Relaxed surfaces of BaScO3 (Pm-3m)

Miller indices refer to the conventional cell with roughly a = 4.2 Å. A slab's termination, or an adsorbate's site, needn't be the most stable one. Unless it was free, the lattice is the bulk crystal's, which may come from another functional.

A (210) slab with N added as an adsorbate (8 Ba, 1 N, 24 O and 8 Sc atoms, net moment 3 μB), relaxed in RPBE with the first 22 atoms held:
41
Lattice="8.4993 0 0 0 9.5025 0 0 0 23.402" pbc="T T F"
O 8.079 2.493 6.369
O 0.558 3.428 6.757
Ba 0.079 9.101 7.066
O 4.362 3.047 7.301
Sc 2.44 2.717 7.704
Sc 6.281 2.676 7.687
O 2.028 7.398 7.885
O 6.709 7.391 7.888
O 1.986 0.966 8.438
O 6.662 0.944 8.499
Ba 0.115 5.692 8.721
Ba 4.37 5.896 8.668
O 2.176 3.782 9.3
O 6.616 3.776 9.252
Sc 2.287 8.611 9.541
Sc 6.433 8.601 9.557
O 4.359 8.616 9.666
O 0.117 8.671 9.739
Ba 0.112 1.902 10.365
O 2.232 6.66 10.436
Ba 4.361 1.899 10.537
O 6.482 6.644 10.466
O 0.118 4.658 11.25
O 4.373 4.674 11.169
Sc 2.203 4.703 11.359
Sc 6.531 4.701 11.356
O 2.411 0.057 11.647
O 6.314 0.03 11.684
Ba 4.35 7.548 12.1
Ba 0.121 7.36 12.249
O 2.539 2.872 12.501
O 6.206 2.856 12.495
O 2.43 5.931 13.016
O 6.307 5.932 13.017
Sc 2.037 1.131 13.203
Sc 6.708 1.128 13.203
O 0.109 0.819 13.534
Ba 4.351 4.331 13.856
O 5.032 0.499 14.794
N 3.544 0.488 14.911
O 4.355 1.552 15.557

A (210) slab with N added as an adsorbate (8 Ba, 1 N, 24 O and 8 Sc atoms, net moment 1 μB), relaxed in RPBE with the first 22 atoms held:
41
Lattice="8.4993 0 0 0 9.5025 0 0 0 23.402" pbc="T T F"
O 8.079 2.493 6.369
O 0.558 3.428 6.757
Ba 0.079 9.101 7.066
O 4.362 3.047 7.301
Sc 2.44 2.717 7.704
Sc 6.281 2.676 7.687
O 2.028 7.398 7.885
O 6.709 7.391 7.888
O 1.986 0.966 8.438
O 6.662 0.944 8.499
Ba 0.115 5.692 8.721
Ba 4.37 5.896 8.668
O 2.176 3.782 9.3
O 6.616 3.776 9.252
Sc 2.287 8.611 9.541
Sc 6.433 8.601 9.557
O 4.359 8.616 9.666
O 0.117 8.671 9.739
Ba 0.112 1.902 10.365
O 2.232 6.66 10.436
Ba 4.361 1.899 10.537
O 6.482 6.644 10.466
Sc 6.349 4.711 11.098
O 4.43 4.653 11.165
Sc 2.446 4.908 11.516
O 6.445 9.449 11.713
O 2.318 9.491 11.719
O 0.022 4.92 12.142
Ba 0.194 7.91 12.132
O 6.46 2.86 12.165
Ba 4.298 7.746 12.199
O 2.401 2.916 12.349
Sc 6.654 1.199 13.167
O 2.912 5.769 13.236
Sc 2.082 1.225 13.268
N 8.155 5.117 13.379
O 0.098 0.859 13.549
O 6.915 5.371 13.476
O 4.546 1.035 13.77
Ba 4.256 3.902 14.057
O 3.53 1.428 14.813

A (210) slab (8 Ba, 24 O and 8 Sc atoms, net moment 4 μB), relaxed in RPBE with the first 22 atoms held:
40
Lattice="8.4993 0 0 0 9.5025 0 0 0 23.402" pbc="T T F"
O 8.079 2.493 6.369
O 0.558 3.428 6.757
Ba 0.079 9.101 7.066
O 4.362 3.047 7.301
Sc 2.44 2.717 7.704
Sc 6.281 2.676 7.687
O 2.028 7.398 7.885
O 6.709 7.391 7.888
O 1.986 0.966 8.438
O 6.662 0.944 8.499
Ba 0.115 5.692 8.721
Ba 4.37 5.896 8.668
O 2.176 3.782 9.3
O 6.616 3.776 9.252
Sc 2.287 8.611 9.541
Sc 6.433 8.601 9.557
O 4.359 8.616 9.666
O 0.117 8.671 9.739
Ba 0.112 1.902 10.365
O 2.232 6.66 10.436
Ba 4.361 1.899 10.537
O 6.482 6.644 10.466
O 4.366 4.634 11.163
O 0.109 4.689 11.236
Sc 2.182 4.704 11.346
Sc 6.537 4.693 11.362
O 6.426 0.02 11.602
O 2.367 0.023 11.652
Ba 0.122 7.41 12.233
Ba 4.364 7.613 12.182
O 2.41 2.858 12.4
O 6.236 2.836 12.464
O 2.458 5.914 13.014
O 6.275 5.903 13.018
Sc 2.031 1.128 13.215
Sc 6.689 1.084 13.2
O 0.112 0.755 13.603
Ba 4.329 4.204 13.837
O 4.807 0.371 14.147
O 3.827 1.311 14.529

A (210) slab with C added as an adsorbate (8 Ba, 1 C, 24 O and 8 Sc atoms, net moment 2 μB), relaxed in RPBE with the first 22 atoms held:
41
Lattice="8.4993 0 0 0 9.5025 0 0 0 23.402" pbc="T T F"
O 8.079 2.493 6.369
O 0.558 3.428 6.757
Ba 0.079 9.101 7.066
O 4.362 3.047 7.301
Sc 2.44 2.717 7.704
Sc 6.281 2.676 7.687
O 2.028 7.398 7.885
O 6.709 7.391 7.888
O 1.986 0.966 8.438
O 6.662 0.944 8.499
Ba 0.115 5.692 8.721
Ba 4.37 5.896 8.668
O 2.176 3.782 9.3
O 6.616 3.776 9.252
Sc 2.287 8.611 9.541
Sc 6.433 8.601 9.557
O 4.359 8.616 9.666
O 0.117 8.671 9.739
Ba 0.112 1.902 10.365
O 2.232 6.66 10.436
Ba 4.361 1.899 10.537
O 6.482 6.644 10.466
O 0.108 4.622 11.226
O 4.411 4.619 11.208
Sc 6.535 4.533 11.254
Sc 2.187 4.73 11.329
O 2.333 0.042 11.619
O 6.324 0.175 11.595
O 6.498 6.489 12.012
Ba 0.36 7.538 12.219
Ba 4.207 7.702 12.184
O 2.449 2.852 12.421
O 6.271 2.96 12.63
O 2.473 5.872 13.072
Sc 2.022 1.133 13.241
Sc 6.732 1.12 13.224
O 0.125 0.688 13.533
Ba 4.102 4.158 13.872
C 4.042 0.632 14.469
O 5.287 0.402 14.69
O 3.38 1.571 15.047

A (211) slab (6 Ba, 18 O and 6 Sc atoms, net moment 4 μB), relaxed in r2SCAN with the first 10 atoms held:
30
Lattice="5.9077 0 0 0 7.2354 0 0 0 25.1797" pbc="T T F"
O 1.477 2.412 11.311
O 4.431 2.412 11.311
Sc 0 1.206 12.164
Ba 0 4.824 12.164
O 2.954 4.824 12.164
O 1.477 0 13.016
O 4.431 0 13.016
O 0 2.412 13.869
Ba 2.954 2.412 13.869
Sc 2.954 6.03 13.869
O 0.095 6.196 6.762
O 5.698 0.137 7.262
Sc 5.873 5.932 8.944
Ba 5.878 2.445 8.976
O 2.584 2.086 9.093
O 4.455 4.748 9.502
O 1.43 4.88 9.624
O 5.823 0.106 10.314
Sc 2.935 3.691 10.448
Ba 2.94 7.2 10.668
O 4.336 4.73 14.8
O 1.421 4.887 14.877
Ba 5.9 7.223 15.31
Sc 5.879 3.581 15.559
O 3.054 7.147 15.816
O 1.532 2.401 16.517
O 4.442 2.463 16.722
Ba 2.961 4.74 16.964
Sc 2.969 1.337 17.066
O 0.303 5.163 17.084

A (311) slab (9 Ba, 27 O and 9 Sc atoms, net moment 7 μB), relaxed in r2SCAN with the first 20 atoms held:
45
Lattice="5.9077 0 0 2.9538 9.7968 0 0 0 26.506" pbc="T T F"
O 1.477 1.336 11.049
O 4.431 1.336 11.049
Ba 2.954 6.234 11.049
O 5.908 6.234 11.049
Sc 0 0 11.679
O 2.954 3.562 12.308
Ba 5.908 3.562 12.308
O 4.431 8.461 12.308
O 7.385 8.461 12.308
Sc 5.908 7.125 12.938
Ba 2.954 0.891 13.568
O 5.908 0.891 13.568
O 4.431 5.789 13.568
O 7.385 5.789 13.568
Sc 2.954 4.453 14.198
O 1.477 3.117 14.827
O 4.431 3.117 14.827
Ba 2.954 8.016 14.827
O 5.908 8.016 14.827
Sc 5.908 1.781 15.457
Sc 2.954 7.732 8.108
O 4.485 6.75 8.529
O 7.331 6.75 8.529
O 2.954 1.451 8.6
Ba 5.908 1.855 8.847
Sc 5.908 5.451 9.282
O 2.954 9.07 9.506
O 1.399 3.942 9.691
O 4.509 3.942 9.691
Ba 5.908 8.861 9.982
Sc 2.954 2.718 10.444
Ba 5.908 5.335 15.889
O 1.47 0.447 16.183
O 4.437 0.447 16.183
O 2.954 5.236 16.212
Sc 5.908 8.797 16.746
Ba 2.954 2.603 17.159
O 5.908 2.502 17.44
O 4.395 7.583 17.465
O 7.42 7.583 17.465
Sc 2.954 6.319 17.805
Ba 2.954 9.788 18.378
O 2.954 0.272 18.54
O 2.288 4.782 19.243
O 3.619 4.782 19.243

A (221) slab (8 Ba, 24 O and 8 Sc atoms, net moment 6 μB), relaxed in r2SCAN with the first 15 atoms held:
40
Lattice="5.9077 0 0 2.9538 8.8615 0 0 0 26.2434" pbc="T T F"
Ba 2.954 6.892 11.381
O 5.908 6.892 11.381
Sc 2.954 0 12.077
O 1.477 4.431 12.077
O 4.431 4.431 12.077
O 2.954 1.969 12.774
Ba 5.908 1.969 12.774
Sc 2.954 3.938 13.47
O 4.431 8.369 13.47
O 7.385 8.369 13.47
O 2.954 5.908 14.166
Ba 5.908 5.908 14.166
O 1.477 3.446 14.862
O 4.431 3.446 14.862
Sc 2.954 7.877 14.862
O 1.474 1.682 7.584
O 2.753 1.717 7.57
Sc 2.937 6.109 8.15
O 2.869 8.039 8.242
Ba 5.917 7.84 8.89
O 7.394 5.548 9.203
O 4.406 5.593 9.205
Sc 5.932 0.982 9.433
O 5.853 2.916 9.924
Ba 2.961 3.012 10.243
O 4.38 0.478 10.529
O 1.505 0.468 10.556
Sc 5.906 4.887 10.672
Ba 2.99 1.017 15.39
O 5.873 0.988 15.613
Sc 5.9 3.02 16.192
O 4.584 7.524 16.273
O 7.644 7.309 16.616
Ba 2.978 4.772 16.753
O 5.769 4.881 17.07
O 4.565 1.9 17.385
O 1.661 2.432 17.419
Sc 5.932 6.78 17.429
Ba 0.273 0.153 18.146
O 5.155 7.626 19.137

A (100) slab (3 Ba, 9 O and 3 Sc atoms, net moment 3 μB), relaxed in r2SCAN with the first 5 atoms held:
15
Lattice="4.1774 0 0 0 4.1774 0 0 0 26.2434" pbc="T T F"
O 2.089 0 12.077
O 0 2.089 12.077
Sc 2.089 2.089 12.077
Ba 0 0 14.166
O 2.089 2.089 14.166
O 2.089 0 7.884
O 0 2.089 7.884
Sc 2.089 2.089 8.002
Ba 0 0 10.044
O 2.089 2.089 9.973
Sc 2.089 2.089 16.24
O 2.089 0 16.309
O 0 2.089 16.309
Ba 0 0 18.094
O 2.089 2.089 18.359

A (110) slab (4 Ba, 12 O and 4 Sc atoms, net moment 4 μB), relaxed in r2SCAN:
20
Lattice="4.1774 0 0 0 5.9077 0 0 0 27.6154" pbc="T T F"
O 2.089 1.802 8.348
O 0 5.635 9.231
Sc 2.089 0.033 9.468
Ba 0 2.902 9.537
O 2.089 1.445 10.807
O 2.089 4.385 10.756
O 0 2.984 12.316
Sc 2.089 2.969 12.36
Ba 0 5.901 12.427
O 2.089 1.474 13.789
O 2.089 4.428 13.826
Ba 0 2.947 15.189
O 0 0.03 15.3
Sc 2.089 0.015 15.256
O 2.089 4.399 16.808
O 2.089 1.431 16.859
Sc 2.089 2.987 18.148
Ba 0 5.855 18.078
O 0 2.681 18.384
O 2.089 4.755 19.267

A (320) slab (9 Ba, 27 O and 9 Sc atoms, net moment 9 μB), relaxed in r2SCAN with the first 20 atoms held:
45
Lattice="4.1774 0 0 0 15.0617 0 0 0 27.9652" pbc="T T F"
O 2.089 3.476 11.955
O 0 11.007 11.955
Sc 2.089 11.007 11.955
O 2.089 6.372 12.534
Ba 0 13.903 12.534
O 0 1.738 13.114
Sc 2.089 1.738 13.114
O 2.089 9.269 13.114
Ba 0 4.634 13.693
O 2.089 12.165 13.693
O 2.089 0 14.272
O 0 7.531 14.272
Sc 2.089 7.531 14.272
O 2.089 2.896 14.852
Ba 0 10.427 14.852
O 2.089 5.793 15.431
O 0 13.324 15.431
Sc 2.089 13.324 15.431
Ba 0 1.159 16.01
O 2.089 8.689 16.01
O 2.089 12.718 8.308
Ba 0 11.458 9.265
O 2.089 3.621 9.463
O 0 14.701 9.49
Sc 2.089 14.371 9.653
O 2.089 9.65 10.314
Ba 0 2.263 10.367
O 2.089 12.689 10.672
O 0 5.506 10.754
Sc 2.089 5.143 10.912
O 2.089 0.562 11.267
Ba 0 8.169 11.589
Sc 2.089 3.957 16.465
O 0 4.265 16.661
O 2.089 11.606 16.701
Ba 0 6.971 17.003
O 2.089 14.518 17.261
Sc 2.089 9.807 17.632
O 2.089 2.305 17.672
O 0 10.062 17.915
Ba 0 12.819 18.202
O 2.089 7.832 18.373
Sc 2.089 0.701 18.816
O 0 0.81 19.08
O 2.089 13.798 19.535
